Relaxed structures from a DFT study of the reaction Si-C + HF → Si-F + H-C of one molecule with one Si-C bond in organosilicate glass (SiCOH) with CH2 as a quarter of its bridges (modelled as Si32C16O48H32)

They can include metastable forms, forms that only their symmetry keeps from distorting, and reference structures, such as a clean host or a free molecule. Many lattices were held, and may come from another functional. Learned potentials proposed many of the starting structures, and made any amorphous part.

A cell of the film with the gas or its products, at a minimum along the reaction's path (16 C, 1 F, 33 H, 48 O and 32 Si atoms), relaxed in r2SCAN+rVV10:
130
Lattice="11.8382 0.1619 0.2626 0.1612 11.999 0.07 0.2624 0.0721 12.0268" pbc="T T T"
O 8.027 4.085 0.425
H 9.82 10.037 0.701
H 1.352 0.965 0.798
O 4.748 1.457 0.759
O 8.301 6.629 0.894
O 2.339 9.84 0.947
H 7.38 11.542 0.976
H 4.068 3.874 1.348
Si 8.494 8.128 1.522
Si 5.857 9.704 1.5
Si 8.012 5.196 1.613
H 7.246 2.497 1.687
C 6.645 11.356 1.768
O 7.006 8.643 1.93
Si 5.558 0.908 2.081
H 1.055 4.858 2.091
O 6.565 5.134 2.337
C 4.035 4.071 2.427
H 10.269 4.84 2.401
H 2.45 7.375 2.425
O 4.55 9.521 2.44
Si 2.933 9.681 2.443
H 3.865 5.157 2.531
C 6.644 2.295 2.581
H 7.241 11.179 2.68
H 0.201 3.461 2.77
O 2.285 1.709 2.854
C 9.308 4.981 2.916
H 10.524 8.324 2.875
C 0.984 4.202 2.968
H 1.064 8.29 3.006
Si 5.777 3.876 3.089
C 9.483 8.058 3.105
C 2.152 8.18 3.114
Si 2.579 3.288 3.241
O 2.523 11.043 3.222
O 4.555 0.553 3.333
H 7.336 1.987 3.37
H 9.141 4.07 3.508
Si 2.962 0.453 3.667
H 9.111 8.85 3.77
Si 9.602 6.448 4.047
Si 0.577 5.181 4.472
O 11.154 6.347 4.558
O 2.947 3.307 4.841
Si 2.432 7.582 4.817
C 5.983 4.11 4.94
O 1.873 6.067 4.873
H 6.959 4.62 5.01
H 6.802 0.749 5.068
O 4.006 7.548 5.226
H 5.24 4.849 5.283
O 8.64 6.42 5.377
C 2.598 0.599 5.452
H 8.167 1.773 5.546
H 1.517 0.436 5.569
O 0.26 4.163 5.702
H 8.903 10.674 5.801
C 7.209 1.354 5.891
O 1.649 8.531 5.864
Si 3.051 2.256 6.083
O 6.468 7.675 6.094
H 3.261 11.79 6.056
Si 6.071 2.78 6.249
Si 4.931 7.98 6.469
O 4.57 2.262 6.645
Si 7.853 7.041 6.65
O 4.703 9.549 6.8
C 9.084 10.986 6.842
H 9.968 11.645 6.806
O 2.025 2.827 7.219
Si 0.904 3.997 7.17
Si 0.879 8.91 7.219
O 11.135 9.046 7.202
Si 7.552 0.151 7.26
F 11.449 1.152 7.374
O 8.691 8.208 7.374
O 6.71 3.428 7.606
O 1.614 5.383 7.641
O 1.314 10.425 7.621
O 6.293 11.412 7.632
Si 9.653 9.464 7.725
H 0.216 0.978 7.847
O 7.522 5.919 7.768
O 4.514 7.168 7.798
Si 5.021 10.547 8.04
O 3.697 11.44 8.313
O 1.273 7.863 8.402
O 11.546 3.855 8.481
Si 6.847 4.687 8.58
O 7.997 0.879 8.657
Si 2.166 11.141 8.8
Si 1.556 6.351 8.943
O 1.37 0.627 9.092
O 5.361 5.082 9.12
H 3.858 2.209 9.333
Si 4.549 6.472 9.252
O 9.785 9.653 9.347
O 5.306 9.738 9.397
O 3.005 6.273 9.701
O 7.751 4.296 9.852
Si 11.603 4.128 10.085
Si 7.64 0.731 10.22
H 11.166 6.494 10.2
H 2.716 9.187 10.158
O 7.563 8.799 10.342
C 2.085 10.073 10.277
Si 1.751 1.59 10.425
C 3.534 2.13 10.38
O 0.842 2.932 10.442
C 12.08 5.904 10.367
O 5.315 7.36 10.368
H 1.05 9.723 10.387
O 6.045 0.743 10.456
Si 5.961 8.83 10.549
O 10.175 3.792 10.728
Si 8.838 9.76 10.668
H 3.589 3.145 10.795
O 8.382 11.319 10.853
O 8.303 1.965 11.035
Si 8.612 3.559 10.995
H 0.543 5.91 11.146
Si 4.671 0.997 11.283
O 4.104 11.558 11.547
Si 2.587 10.993 11.77
H 0.3 0.274 11.901
C 1.372 0.509 11.892
H 10.518 8.586 11.977
O 5.659 9.403 12.014
C 9.655 9.219 12.243

A cell of the film after the reaction (16 C, 1 F, 33 H, 48 O and 32 Si atoms), relaxed in r2SCAN+rVV10:
130
Lattice="11.8382 0.1619 0.2626 0.1612 11.999 0.07 0.2624 0.0721 12.0268" pbc="T T T"
O 5.289 9.144 0.232
O 8.091 4.134 0.264
C 9.278 9.339 0.34
O 4.716 1.453 0.805
O 8.312 6.713 0.839
H 7.228 11.562 0.796
H 1.565 1.136 0.877
H 9.474 10.289 0.857
O 2.44 9.98 1.082
H 3.936 3.776 1.212
Si 7.996 5.238 1.463
H 7.205 2.538 1.627
Si 8.498 8.169 1.577
Si 5.866 9.688 1.655
C 6.657 11.372 1.714
O 6.487 5.172 2.043
Si 5.571 0.921 2.1
H 0.99 4.828 2.119
O 7.036 8.658 2.116
C 3.95 4.065 2.269
H 3.736 5.147 2.295
H 10.18 4.757 2.38
C 6.614 2.367 2.537
H 2.586 7.411 2.482
H 7.414 11.247 2.506
Si 2.981 9.741 2.585
O 4.603 9.61 2.664
H 0.177 3.425 2.833
H 10.623 8.116 2.76
Si 5.709 3.98 2.896
C 9.206 4.961 2.852
O 2.282 1.687 2.957
C 0.959 4.174 3
H 1.147 8.257 3.039
C 9.578 7.994 3.083
Si 2.574 3.288 3.222
C 2.237 8.191 3.174
H 7.314 2.136 3.342
O 4.584 0.556 3.355
H 8.956 4.054 3.421
O 2.528 11.044 3.438
Si 3.015 0.468 3.776
H 9.375 8.832 3.766
Si 9.564 6.385 4.021
Si 0.57 5.142 4.513
O 11.07 6.198 4.625
C 5.846 4.499 4.704
H 6.713 5.175 4.709
O 3.043 3.38 4.794
O 1.816 6.107 4.885
Si 2.464 7.586 4.883
H 4.972 5.113 4.955
H 7.768 12.096 4.984
O 8.549 6.407 5.314
F 7.286 2.273 5.429
O 4.014 7.464 5.375
H 5.931 0.132 5.495
H 6.971 10.6 5.517
C 2.802 0.686 5.579
C 7.074 11.68 5.714
H 1.746 0.495 5.811
O 0.386 4.113 5.762
O 1.723 8.594 5.904
Si 6.169 3.259 6.011
Si 3.259 2.384 6.065
O 6.503 7.805 6.108
H 3.542 11.926 6.18
H 9.735 11.092 6.299
O 4.84 2.441 6.466
Si 7.906 7.158 6.598
Si 4.967 7.939 6.586
O 4.64 9.471 7.003
O 8.873 8.317 7.131
O 2.312 2.975 7.25
Si 1.092 4.045 7.21
O 6.916 3.755 7.343
Si 1.106 8.94 7.345
C 9.448 11.033 7.359
O 11.357 8.899 7.494
Si 7.704 11.692 7.452
O 1.713 5.486 7.627
O 1.455 10.491 7.697
O 7.616 6.184 7.855
O 4.735 7.046 7.909
Si 9.858 9.34 7.902
H 10.101 11.734 7.895
O 6.536 10.822 8.23
Si 5.01 10.331 8.336
O 7.681 0.979 8.424
O 11.775 3.83 8.541
Si 7.057 4.82 8.522
O 1.691 7.933 8.485
O 3.833 11.439 8.48
Si 2.25 11.24 8.915
Si 1.757 6.38 8.982
O 1.534 0.742 9.174
O 5.587 4.986 9.202
H 4.019 2.181 9.318
Si 4.729 6.347 9.367
O 9.784 9.23 9.527
O 8.094 4.352 9.645
O 4.927 9.441 9.674
O 3.174 6.116 9.759
Si 7.691 0.783 10.044
Si 11.803 4.186 10.132
C 0.37 5.831 10.082
H 11.303 6.562 10.08
H 2.514 9.237 10.302
C 3.722 2.166 10.374
C 2.014 10.2 10.41
Si 1.929 1.694 10.482
O 1.088 3.084 10.543
O 7.413 8.975 10.468
H 0.936 10.011 10.514
O 8.602 11.391 10.518
O 6.189 0.705 10.604
O 5.473 7.154 10.562
Si 8.801 9.777 10.704
O 8.45 2.011 10.784
H 3.852 3.186 10.755
O 10.39 3.792 10.782
Si 5.857 8.712 10.77
Si 8.802 3.591 10.871
H 0.594 6.055 11.133
Si 4.765 0.992 11.31
O 4.194 11.548 11.53
Si 2.656 11.09 11.866
H 0.461 0.486 12.031
C 1.544 0.668 11.992
H 10.534 8.979 12.166

A cell of the film after the gas was taken out (16 C, 32 H, 48 O and 32 Si atoms), relaxed in r2SCAN+rVV10:
128
Lattice="11.8382 0.1619 0.2626 0.1612 11.999 0.07 0.2624 0.0721 12.0268" pbc="T T T"
O 8.101 4.041 0.45
H 9.846 10.009 0.716
O 4.795 1.406 0.784
H 1.365 0.91 0.851
O 8.36 6.587 0.912
O 2.377 9.793 0.945
H 7.438 11.503 1.03
H 4.119 3.843 1.349
Si 8.53 8.09 1.538
Si 5.894 9.674 1.514
Si 8.065 5.157 1.632
H 7.282 2.461 1.7
C 6.691 11.316 1.811
O 7.033 8.594 1.927
Si 5.602 0.869 2.108
H 1.104 4.852 2.105
O 6.611 5.101 2.341
C 4.081 4.047 2.426
H 10.309 4.796 2.449
O 4.583 9.483 2.447
Si 2.965 9.65 2.443
H 3.914 5.134 2.524
H 2.463 7.349 2.451
C 6.685 2.264 2.598
H 7.272 11.131 2.732
H 0.248 3.45 2.767
O 2.327 1.689 2.853
H 10.545 8.296 2.915
C 1.031 4.189 2.977
C 9.342 4.942 2.952
H 1.087 8.28 3.025
Si 5.819 3.848 3.097
C 9.503 8.022 3.135
C 2.174 8.161 3.135
Si 2.625 3.267 3.241
O 2.558 11.021 3.207
O 4.593 0.524 3.359
H 7.384 1.965 3.384
H 9.163 4.033 3.544
Si 2.995 0.427 3.664
H 9.121 8.811 3.797
Si 9.63 6.412 4.08
Si 0.616 5.154 4.489
O 11.183 6.31 4.588
O 2.998 3.278 4.838
Si 2.454 7.569 4.84
C 6.019 4.091 4.949
O 1.899 6.052 4.9
H 6.99 4.611 5.021
H 6.911 0.764 5.07
O 4.03 7.529 5.239
H 5.269 4.825 5.286
C 2.609 0.575 5.447
O 8.673 6.379 5.415
H 1.525 0.43 5.549
H 8.247 1.794 5.606
O 0.314 4.117 5.71
H 8.883 10.627 5.821
C 7.284 1.362 5.914
O 1.679 8.523 5.89
Si 3.096 2.223 6.077
O 6.487 7.614 6.119
H 3.247 11.758 6.063
Si 6.111 2.762 6.257
Si 4.955 7.954 6.485
O 4.621 2.195 6.617
Si 7.875 6.998 6.683
O 4.758 9.528 6.797
H 9.978 11.598 6.779
C 9.088 10.95 6.854
O 2.097 2.81 7.221
Si 0.963 3.964 7.18
Si 0.893 8.902 7.239
O 11.148 9.027 7.205
Si 7.734 12.137 7.347
O 8.704 8.178 7.398
O 6.7 3.413 7.634
O 1.3 10.425 7.64
O 6.296 11.43 7.613
O 1.639 5.362 7.655
Si 9.67 9.43 7.743
O 7.555 5.883 7.812
O 4.512 7.162 7.818
Si 5.045 10.537 8.037
O 3.705 11.398 8.302
O 1.269 7.844 8.416
O 11.603 3.775 8.474
Si 6.844 4.664 8.617
O 8.029 0.84 8.682
Si 2.17 11.143 8.818
Si 1.557 6.332 8.957
O 1.436 0.618 9.148
O 5.362 5.084 9.145
Si 4.545 6.47 9.274
H 3.859 2.25 9.401
O 9.803 9.628 9.362
O 5.376 9.741 9.392
O 3.002 6.268 9.724
O 7.72 4.251 9.902
Si 11.623 4.071 10.079
Si 7.649 0.691 10.244
H 11.149 6.437 10.165
H 2.739 9.163 10.157
C 2.103 10.046 10.28
C 3.549 2.134 10.449
C 12.069 5.861 10.353
O 5.306 7.369 10.387
O 7.594 8.743 10.364
H 1.071 9.686 10.392
O 6.052 0.717 10.456
Si 1.77 1.564 10.471
O 0.852 2.907 10.496
Si 5.99 8.822 10.557
O 10.173 3.735 10.667
Si 8.858 9.72 10.688
H 3.601 3.133 10.9
O 8.378 11.272 10.874
Si 8.627 3.512 11.009
O 8.311 1.919 11.067
H 0.503 5.874 11.139
Si 4.689 0.973 11.305
O 4.117 11.535 11.551
Si 2.602 10.961 11.777
H 0.316 0.237 11.934
C 1.389 0.472 11.935
H 10.554 8.561 11.992
O 5.703 9.413 12.017
C 9.687 9.187 12.261

A cell of the film with the gas or its products, at a minimum along the reaction's path (16 C, 1 F, 33 H, 48 O and 32 Si atoms), relaxed in r2SCAN+rVV10:
130
Lattice="12.08 0.0068 0.0927 0.0092 11.5785 -0.2185 0.0942 -0.2168 11.8765" pbc="T T T"
O 8.803 7.146 -0.007
O 8.514 0.624 0.175
H 10.254 3.943 0.306
O 2.377 2.038 0.366
C 6.624 5.446 0.412
H 1.273 9.534 0.37
Si 8.481 5.646 0.616
H 3.841 6.685 0.699
O 11.198 7.999 0.692
Si 3.244 0.821 1.002
Si 1.507 3.275 0.963
O 4.718 1.339 1.373
C 1.45 9.313 1.42
H 2.479 8.949 1.514
Si 8.255 1.036 1.732
Si 11.392 1.456 1.652
O 7.136 2.234 1.702
O 1.074 6.525 1.791
C 3.997 6.466 1.766
Si 0.257 7.953 1.788
O 0.307 2.702 1.882
O 2.414 4.212 1.875
Si 5.532 5.403 1.927
H 6.834 10.689 1.897
O 11.981 0.061 2.229
Si 5.637 2.302 2.335
O 5.157 3.84 2.252
H 4.222 7.425 2.252
O 2.538 0.273 2.355
Si 2.404 5.751 2.362
C 9.09 5.786 2.387
H 9.666 6.72 2.392
Si 1.265 10.865 2.374
C 9.784 1.776 2.457
H 9.617 2.859 2.485
C 7.579 11.206 2.525
H 9.816 4.999 2.63
H 8.367 10.468 2.732
O 6.35 6.006 3.218
H 9.891 1.457 3.503
H 10.685 8.859 3.49
C 11.588 8.238 3.559
Si 7.874 5.865 3.783
O 2.297 5.619 3.981
H 11.296 7.286 4.022
O 1.151 10.551 3.965
C 5.647 1.639 4.066
H 4.795 10.201 4.138
Si 6.696 0.112 4.325
H 4.621 1.438 4.403
O 2.119 8.178 4.54
O 8.023 4.422 4.577
H 7.914 8.196 4.609
Si 0.734 9.093 4.582
H 6.24 9.318 4.585
H 6.028 2.443 4.711
C 5.7 10.257 4.767
C 8.16 7.217 5.03
F 9.565 10.065 5.085
H 8.977 10.829 5.127
Si 2.226 6.681 5.174
H 9.248 7.268 5.207
O 7.943 0.411 5.442
Si 8.331 4.166 6.141
O 0.905 6.459 6.096
O 3.532 6.513 6.096
H 0.521 1.812 6.225
C 0.215 9.231 6.344
H 0.803 3.55 6.394
O 9.941 4.023 6.382
H 11.299 9.691 6.493
Si 5.059 10.247 6.494
O 7.632 2.765 6.587
Si 7.48 6.944 6.745
Si 8.309 1.309 6.764
O 4.046 9.001 6.759
O 9.916 1.485 6.918
C 0.406 2.664 6.907
O 5.888 7.17 6.925
H 0.93 9.89 6.857
O 4.244 0.061 6.971
O 7.704 5.345 7.024
Si 4.336 7.448 7.134
Si 0.274 7.563 7.133
Si 10.684 2.895 7.31
O 10.901 6.989 7.6
H 8.615 8.929 7.589
O 6.204 10.155 7.671
C 8.324 7.969 8.033
O 7.795 0.611 8.101
O 2.874 1.839 8.256
O 1.235 7.654 8.432
Si 3.833 0.565 8.471
Si 1.376 2.425 8.462
O 3.824 7.141 8.649
Si 6.763 11.273 8.727
Si 9.769 7.131 8.755
H 7.59 8.185 8.817
O 10.361 3.258 8.88
O 2.997 10.928 8.938
H 10.572 10.405 8.978
O 1.62 3.904 9.088
H 9.934 0.464 9.193
O 9.286 5.657 9.236
H 5.748 1.85 9.353
C 5.373 0.826 9.479
O 0.563 1.437 9.467
Si 2.442 7.416 9.464
C 10.359 11.265 9.627
Si 10.198 4.511 9.927
O 7.617 10.542 9.906
O 10.468 7.917 10.008
O 11.646 5.255 10.109
Si 1.097 4.835 10.292
O 2.059 6.145 10.408
O 2.635 8.748 10.371
Si 2.484 10.363 10.355
Si 11.906 0.38 10.542
H 5.142 0.701 10.542
O 0.927 10.774 10.566
Si 8.988 10.801 10.79
H 8.828 3.194 11.478
O 3.397 10.998 11.548
O 1.06 3.952 11.629
C 9.5 4.058 11.569
Si 10.039 8.027 11.572
H 6.511 4.324 11.703
H 6.412 6.075 11.657
O 9.386 9.513 11.718
O 11.483 1.15 11.906

A cell of the film with the gas or its products, at a minimum along the reaction's path (16 C, 1 F, 33 H, 48 O and 32 Si atoms), relaxed in r2SCAN+rVV10:
130
Lattice="12.08 0.0068 0.0927 0.0092 11.5785 -0.2185 0.0942 -0.2168 11.8765" pbc="T T T"
O 8.832 7.182 0.017
O 11.599 1.455 0.114
O 8.7 0.744 0.301
O 2.627 2.081 0.313
H 10.353 4.008 0.286
H 1.213 9.702 0.374
C 6.701 5.407 0.504
Si 8.552 5.683 0.664
O 11.246 8.027 0.688
H 4.084 6.798 0.837
Si 1.76 3.326 0.894
Si 3.416 0.833 1.004
O 4.892 1.339 1.388
H 2.51 9.065 1.389
C 1.473 9.424 1.393
H 6.743 11.034 1.639
Si 11.648 1.623 1.729
O 2.655 4.369 1.693
O 1.195 6.629 1.777
Si 0.324 8.03 1.768
Si 8.684 1.199 1.855
O 0.678 2.758 1.945
C 4.167 6.52 1.899
Si 5.646 5.351 2.047
H 9.944 3.275 2.149
O 7.3 1.96 2.159
O 2.651 0.336 2.348
Si 2.52 5.841 2.347
O 12.084 0.206 2.381
C 10.073 2.225 2.403
O 5.38 3.763 2.415
C 9.181 5.885 2.432
H 9.613 6.895 2.421
H 4.453 7.428 2.444
Si 1.37 10.948 2.411
Si 5.726 2.177 2.536
H 5.534 10.075 2.457
F 8.958 11.444 2.483
H 7.239 9.644 2.61
C 6.547 10.491 2.562
H 10.02 5.22 2.669
O 6.463 6.014 3.304
H 10.792 9.016 3.431
H 10.103 2.153 3.498
C 11.654 8.34 3.54
Si 7.986 5.851 3.85
O 2.304 5.607 3.951
H 11.291 7.413 4.002
O 1.319 10.572 3.994
H 4.34 1.117 4.237
C 5.404 1.387 4.178
Si 6.454 11.413 4.205
H 4.872 9.642 4.549
O 8.114 4.381 4.579
O 2.177 8.159 4.554
Si 0.833 9.124 4.582
H 8.079 8.152 4.74
H 5.596 2.088 4.999
H 6.45 9.172 5.107
O 7.836 0.314 5.248
Si 2.228 6.648 5.17
C 8.255 7.152 5.154
C 5.723 9.988 5.159
H 9.328 7.132 5.416
O 0.878 6.468 6.063
O 3.506 6.455 6.126
Si 8.287 4.06 6.154
H 0.475 1.679 6.304
H 0.671 3.43 6.33
C 0.247 9.251 6.33
O 7.586 2.637 6.506
O 9.887 3.944 6.465
H 11.325 9.702 6.455
Si 8.236 1.14 6.589
Si 7.444 6.843 6.812
Si 4.999 10.126 6.808
O 9.838 1.377 6.861
C 0.339 2.571 6.93
O 5.852 7.135 6.936
H 0.929 9.916 6.879
O 7.605 5.225 7.033
O 3.921 8.918 7.019
O 4.273 0.013 7.069
Si 0.285 7.574 7.123
Si 4.295 7.348 7.215
Si 10.605 2.764 7.341
O 10.896 7.044 7.599
H 8.446 8.87 7.702
O 7.711 0.387 7.905
C 8.257 7.874 8.124
O 6.011 10.055 8.103
O 2.909 1.91 8.189
Si 1.405 2.465 8.437
O 1.265 7.643 8.409
Si 3.886 0.669 8.508
O 3.813 6.956 8.72
Si 9.776 7.109 8.775
Si 6.755 11.324 8.821
O 10.301 3.141 8.924
H 7.54 8.01 8.943
O 1.647 3.97 9.008
O 3.063 11.06 9.027
H 10.665 10.483 9.087
H 5.844 2.01 9.198
O 9.319 5.608 9.204
H 10.035 0.546 9.262
C 5.447 1.021 9.466
O 0.674 1.495 9.518
Si 2.443 7.403 9.482
C 10.457 11.361 9.715
Si 10.193 4.449 9.919
O 10.482 7.901 10.019
O 7.684 10.76 10.033
O 11.645 5.177 10.093
Si 1.112 4.828 10.265
O 2.692 8.772 10.322
Si 2.576 10.39 10.395
H 5.235 1.044 10.541
O 1.989 6.183 10.459
Si 12.029 0.453 10.612
O 1.02 10.816 10.619
Si 9.082 10.916 10.879
H 8.893 3.201 11.594
O 1.15 3.894 11.568
C 9.548 4.083 11.605
Si 10.071 8.063 11.584
O 3.525 10.968 11.594
H 6.442 6.017 11.748
O 9.444 9.561 11.721
H 6.615 4.274 11.802

A cell of the film after the reaction (16 C, 1 F, 33 H, 48 O and 32 Si atoms), relaxed in r2SCAN+rVV10:
130
Lattice="12.08 0.0068 0.0927 0.0092 11.5785 -0.2185 0.0942 -0.2168 11.8765" pbc="T T T"
O 8.825 7.183 0.018
O 11.605 1.449 0.114
O 8.704 0.742 0.303
O 2.634 2.082 0.311
H 10.353 4.016 0.289
H 1.206 9.697 0.368
C 6.696 5.408 0.509
Si 8.547 5.684 0.667
O 11.241 8.021 0.691
Si 1.763 3.323 0.895
H 4.074 6.799 0.852
Si 3.421 0.831 1.001
O 4.897 1.336 1.387
H 2.506 9.057 1.377
C 1.471 9.419 1.387
H 6.772 11.026 1.637
Si 11.653 1.618 1.73
O 2.656 4.366 1.696
O 1.19 6.623 1.783
Si 0.321 8.025 1.769
Si 8.688 1.205 1.855
O 0.685 2.75 1.947
C 4.16 6.519 1.913
H 9.959 3.278 2.14
Si 5.642 5.352 2.053
O 7.304 1.97 2.152
O 2.655 0.33 2.343
O 12.087 0.201 2.385
C 10.079 2.228 2.399
O 5.377 3.763 2.417
Si 2.514 5.835 2.357
C 9.177 5.89 2.434
H 9.61 6.898 2.42
H 5.547 10.079 2.445
Si 1.375 10.942 2.407
Si 5.73 2.178 2.534
H 4.445 7.426 2.459
F 8.962 11.455 2.492
H 7.246 9.635 2.615
C 6.562 10.488 2.559
H 10.016 5.224 2.671
O 6.459 6.014 3.311
H 10.793 9.018 3.433
H 10.108 2.162 3.495
C 11.654 8.339 3.541
Si 7.984 5.855 3.853
O 2.289 5.591 3.96
H 11.289 7.413 4.004
O 1.332 10.562 3.989
H 4.349 1.117 4.238
C 5.413 1.386 4.176
Si 6.46 11.409 4.203
H 4.813 9.708 4.543
O 8.116 4.385 4.581
O 2.176 8.147 4.553
Si 0.837 9.119 4.581
H 8.067 8.157 4.749
H 5.609 2.088 4.996
H 6.375 9.138 5.047
C 5.696 9.991 5.141
Si 2.224 6.638 5.176
C 8.251 7.157 5.158
O 7.837 0.304 5.258
H 9.324 7.143 5.416
O 3.507 6.449 6.126
O 0.878 6.464 6.075
Si 8.287 4.061 6.155
H 0.484 1.708 6.291
H 0.673 3.46 6.343
C 0.252 9.251 6.329
O 7.59 2.635 6.503
O 9.886 3.95 6.468
H 11.329 9.704 6.451
Si 8.242 1.14 6.591
Si 7.443 6.843 6.816
Si 4.999 10.124 6.801
O 9.845 1.382 6.857
C 0.343 2.591 6.929
O 5.851 7.134 6.938
H 0.933 9.917 6.877
O 7.601 5.224 7.036
O 3.923 8.915 7.021
O 4.274 0.011 7.064
Si 0.285 7.577 7.128
Si 4.294 7.344 7.216
Si 10.608 2.77 7.341
O 10.894 7.051 7.601
H 8.444 8.869 7.705
O 7.725 0.394 7.915
C 8.256 7.873 8.128
O 6.023 10.057 8.088
O 2.908 1.905 8.183
Si 1.407 2.466 8.437
O 1.262 7.651 8.416
Si 3.887 0.667 8.504
O 3.809 6.951 8.719
Si 9.775 7.109 8.777
Si 6.759 11.324 8.818
O 10.3 3.14 8.925
H 7.538 8.009 8.947
O 1.657 3.966 9.017
O 3.067 11.055 9.023
H 10.664 10.481 9.087
H 5.845 2.007 9.191
O 9.321 5.607 9.204
H 10.035 0.544 9.263
C 5.447 1.019 9.46
O 0.671 1.492 9.513
Si 2.442 7.402 9.484
C 10.456 11.358 9.716
Si 10.193 4.448 9.92
O 10.482 7.899 10.023
O 7.681 10.759 10.035
O 11.647 5.173 10.091
Si 1.114 4.826 10.269
O 2.699 8.77 10.324
Si 2.58 10.388 10.393
H 5.235 1.042 10.536
O 1.988 6.183 10.461
Si 12.03 0.45 10.609
O 1.024 10.814 10.613
Si 9.081 10.915 10.88
H 8.896 3.201 11.599
O 1.149 3.893 11.573
C 9.547 4.086 11.607
Si 10.067 8.061 11.587
O 3.529 10.968 11.589
O 9.443 9.56 11.723
H 6.609 4.274 11.81
H 6.436 6.017 11.752

A cell of the film after the gas was taken out (16 C, 32 H, 48 O and 32 Si atoms), relaxed in r2SCAN+rVV10:
128
Lattice="12.08 0.0068 0.0927 0.0092 11.5785 -0.2185 0.0942 -0.2168 11.8765" pbc="T T T"
O 8.798 7.147 0.011
O 8.522 0.634 0.159
H 10.268 3.954 0.322
O 2.38 2.054 0.361
C 6.625 5.442 0.44
H 1.281 9.549 0.369
Si 8.483 5.644 0.632
H 3.857 6.696 0.733
O 11.196 8.008 0.692
Si 3.252 0.839 0.995
Si 1.509 3.288 0.962
O 4.722 1.359 1.368
C 1.455 9.325 1.419
H 2.483 8.957 1.513
Si 11.394 1.466 1.646
Si 8.26 1.033 1.721
O 7.141 2.232 1.698
O 1.071 6.544 1.804
C 4.002 6.468 1.801
Si 0.256 7.971 1.782
O 0.309 2.71 1.88
O 2.413 4.225 1.878
H 6.847 10.677 1.868
Si 5.538 5.4 1.96
O 11.984 0.068 2.223
O 2.542 0.288 2.346
Si 5.649 2.295 2.35
O 5.171 3.839 2.293
H 4.229 7.425 2.292
C 9.786 1.78 2.448
Si 2.398 5.76 2.374
C 9.098 5.792 2.404
H 9.665 6.732 2.399
Si 1.272 10.882 2.368
H 9.613 2.862 2.47
C 7.595 11.188 2.497
H 9.833 5.014 2.647
H 8.39 10.454 2.685
O 6.361 6.015 3.244
H 10.677 8.921 3.439
H 9.886 1.466 3.496
C 11.567 8.283 3.547
Si 7.886 5.862 3.804
O 2.261 5.626 3.991
H 11.244 7.342 4.012
O 1.154 10.569 3.962
C 5.667 1.6 4.063
H 4.807 10.206 4.117
Si 6.745 0.08 4.322
H 4.643 1.382 4.394
O 8.037 4.418 4.589
O 2.09 8.188 4.551
Si 0.722 9.117 4.577
H 6.225 9.281 4.562
H 6.036 2.396 4.724
H 7.924 8.192 4.656
C 5.713 10.235 4.746
C 8.173 7.207 5.068
Si 2.193 6.688 5.183
H 9.26 7.237 5.26
O 7.965 0.377 5.417
O 0.866 6.482 6.098
O 3.496 6.512 6.101
H 0.542 1.851 6.218
Si 8.334 4.135 6.153
C 0.146 9.252 6.326
H 0.799 3.589 6.416
O 9.945 4.024 6.404
H 11.21 9.671 6.452
Si 5.071 10.238 6.472
O 7.665 2.721 6.581
Si 8.348 1.251 6.717
O 4.051 8.996 6.74
Si 7.459 6.906 6.77
O 4.251 0.05 6.949
O 9.954 1.466 6.894
C 0.416 2.689 6.917
O 5.865 7.133 6.913
H 0.808 9.947 6.861
O 7.683 5.308 7.035
Si 4.32 7.445 7.127
Si 0.239 7.586 7.135
Si 10.688 2.881 7.316
O 10.87 7.009 7.606
H 8.53 8.91 7.66
O 6.208 10.142 7.658
O 7.849 0.566 8.074
C 8.277 7.929 8.077
O 2.886 1.835 8.236
Si 3.853 0.565 8.447
O 1.218 7.703 8.418
Si 1.395 2.431 8.46
O 3.803 7.152 8.642
Si 6.787 11.268 8.698
Si 9.746 7.113 8.774
O 10.347 3.225 8.891
H 7.54 8.105 8.87
O 3.018 10.936 8.932
H 10.599 10.385 8.995
O 1.656 3.901 9.103
H 9.949 0.44 9.169
O 9.28 5.631 9.242
H 5.781 1.86 9.271
C 5.404 0.84 9.433
O 0.576 1.443 9.462
Si 2.423 7.44 9.454
C 10.374 11.257 9.624
Si 10.194 4.485 9.929
O 7.622 10.539 9.896
O 10.458 7.901 10.017
O 11.645 5.231 10.082
Si 1.098 4.838 10.286
Si 2.498 10.38 10.348
O 2.029 6.17 10.394
O 2.634 8.764 10.368
Si 11.915 0.39 10.538
H 5.186 0.749 10.503
O 0.941 10.789 10.564
Si 8.99 10.805 10.78
H 8.841 3.187 11.511
O 3.41 11.015 11.542
O 1.061 3.976 11.636
C 9.508 4.057 11.585
Si 10.03 8.029 11.579
H 6.508 4.321 11.732
H 6.412 6.072 11.687
O 9.383 9.516 11.715
O 11.491 1.162 11.9
